Relaxed surfaces of MgSiAl2P4 (I-42m)

Miller indices refer to the conventional cell with roughly a = 5.5 Å, c = 10.7 Å. A slab's termination, or an adsorbate's site, needn't be the most stable one. Unless it was free, the lattice is the bulk crystal's, which may come from another functional.

A (110) slab (6 Al, 3 Mg, 12 P and 3 Si atoms), relaxed in r2SCAN+rVV10 with the first 8 atoms held:
24
Lattice="6.6109 0 0 -1.9187 6.3263 0 0 0 24.3257" pbc="T T F"
Mg 0 0 11.098
P 0.194 2.507 11.098
Si 2.346 3.163 11.098
P 2.349 5.413 11.098
P 3.421 2.366 12.907
Al 3.305 0 13.067
Al -0.959 3.163 13.067
P -0.844 5.529 13.227
P -0.126 2.331 7.03
P 2.425 5.77 7.03
Mg 2.155 3.305 7.426
Si 6.256 0.263 7.619
P -0.833 5.521 8.901
Al -0.947 3.14 9.091
Al 1.413 6.321 9.091
P 3.441 2.351 9.316
P 0.054 2.245 15.013
P 2.56 5.623 15.013
Si -1.902 6.314 15.079
Mg 2.405 3.119 15.16
Al 3.096 0.305 16.605
Al 5.299 3.275 16.605
P -0.944 5.603 16.985
P 3.356 2.414 17.43

A (102) slab (12 Al, 6 Mg, 24 P and 6 Si atoms), relaxed in r2SCAN+rVV10:
48
Lattice="5.5695 0 0 0 15.3901 0 0 0 24.0991" pbc="T T F"
P 1.162 3.735 6.95
P 1.627 7.507 6.911
P 1.418 11.113 7.209
P 1.216 14.949 7.17
Mg 2.502 1.697 7.484
Al 2.478 5.437 7.664
Si 2.496 9.278 7.763
Al 2.481 13.135 7.78
Al 0.154 3.468 9.035
Mg 0.096 7.328 8.971
P 4.356 13.173 9.133
Si 0.094 15.039 9.082
P 4.37 1.495 9.181
P 4.154 9.326 9.2
Al 0.04 11.186 9.16
P 4.196 5.31 9.258
P 1.599 3.45 10.962
P 1.325 15.038 10.999
Al 2.891 1.448 11.067
Si 2.871 5.302 11.089
P 1.56 7.147 11.079
P 1.345 10.988 11.146
Al 2.84 9.144 11.193
Mg 2.847 13.032 11.184
Mg 0.062 3.272 12.915
Al 0.055 7.161 12.906
P 4.13 5.317 12.953
P 4.345 9.157 13.021
Si 0.086 11.002 13.01
Al 0.106 14.856 13.032
P 4.11 1.266 13.1
P 4.383 12.854 13.137
P 1.411 10.994 14.841
Al 2.825 5.119 14.94
P 1.369 6.979 14.9
P 1.585 14.81 14.918
Si 2.878 1.265 15.017
P 1.571 3.131 14.966
Mg 2.88 8.976 15.128
Al 2.938 12.837 15.064
Al 5.266 3.169 16.32
Si 5.281 7.027 16.336
Al 5.263 10.867 16.435
Mg 5.287 14.607 16.616
P 4.001 1.355 16.929
P 4.203 5.192 16.89
P 3.947 12.569 17.149
P 4.412 8.798 17.188

A (103) slab (16 Al, 8 Mg, 32 P and 8 Si atoms), relaxed in r2SCAN+rVV10:
64
Lattice="5.5695 0 0 0 19.7978 0 0 0 26.2701" pbc="T T F"
P 4.124 4.65 7.388
Si 4.809 2.617 7.931
P 3.847 8.445 8.147
P 2.168 13.942 8.061
P 1.466 18.146 8.159
Al 5.145 6.535 8.332
Al 2.694 16.203 8.51
Mg 2.917 0.433 8.557
P 1.262 2.434 8.811
Mg 5.06 10.491 8.853
P 3.832 12.768 9.094
Al 2.661 4.306 9.225
Al 0.237 14.082 9.565
P 1.441 6.294 9.68
P 4.631 16.113 9.762
Si 2.721 8.145 10.041
Si 0.308 17.957 10.066
P 1.422 9.964 10.511
P 4.448 19.67 10.498
Al 0.057 1.88 10.818
Al 2.791 11.886 11.04
P 4.058 3.712 11.108
Mg 5.489 5.734 11.633
P 1.345 13.625 11.582
Mg 3.007 15.556 11.694
P 3.968 7.75 11.919
P 1.475 17.553 11.968
Al 2.981 19.333 12.349
Al 5.557 9.464 12.385
P 1.616 1.515 12.559
P 4.313 11.436 12.799
Si 2.814 3.36 12.945
Si 0.029 13.231 13.325
P 1.528 5.155 13.472
P 4.401 15.076 13.711
Al 2.773 7.128 13.886
Al 0.196 17.056 13.921
P 4.26 18.836 14.302
P 1.184 8.841 14.351
Mg 0.222 1.036 14.576
Mg 2.704 10.858 14.637
P 4.13 2.966 14.688
Al 0.006 4.706 15.23
P 1.274 12.879 15.162
Al 2.842 14.711 15.452
P 4.207 6.627 15.759
P 1.663 16.719 15.772
Si 5.506 8.446 16.229
Si 3.093 18.432 16.204
P 1.846 0.478 16.508
P 4.226 10.297 16.59
Al 3.022 2.509 16.705
Al 5.446 12.285 17.046
P 1.048 3.823 17.176
Mg 2.276 6.101 17.418
P 4.047 14.157 17.459
Mg 0.133 16.159 17.713
Al 5.479 0.389 17.76
Al 2.361 10.056 17.938
P 1.063 8.147 18.123
P 4.251 18.243 18.111
P 4.952 2.65 18.209
Si 2.024 13.974 18.339
P 1.34 11.941 18.882

A (211) slab (10 Al, 5 Mg, 20 P and 5 Si atoms), relaxed in r2SCAN+rVV10 with the first 14 atoms held:
40
Lattice="6.6109 0 0 -0.4274 10.2743 0 0 0 25.9962" pbc="T T F"
P 1.922 2.255 11.147
Al 2.878 8.01 11.404
P 0.647 8.807 11.561
Si 1.919 4.334 12.01
P 6.377 4.939 12.261
Al 0.959 0.657 12.616
P 5.339 1.332 13.07
Mg 6.184 7.255 13.222
P 3.841 8.099 13.572
Al 5.224 3.579 13.829
P 2.993 4.376 13.986
Si 3.837 10.177 14.435
P 2.113 0.508 14.686
Al 2.878 6.5 15.041
P 1.998 3.492 7.292
Si 3.702 2.405 7.956
P 0.449 10.186 8.019
Al 3.135 0.024 8.347
Mg 1.707 5.661 8.515
P 6.087 6.747 8.531
Al 0.915 2.111 8.922
P 5.392 3.126 9.12
Si -0.345 8.711 9.527
P 4.094 9.352 9.906
Al 5.288 5.274 10.157
P 3.009 5.772 10.645
Mg 4.33 1.487 10.824
P 0.661 7.184 15.342
Mg 1.97 2.785 15.744
P 6.267 3.748 15.994
Al 0.559 9.301 16.359
P 5.324 0.023 16.464
Si 6.287 5.86 16.815
Al 4.837 2.285 17.078
P 4.156 6.506 17.075
Mg 3.456 8.77 17.887
P 2.888 2.726 18.15
Al 2.704 5.013 18.07
P 1.086 8.565 18.603
P 0.815 6.318 18.712
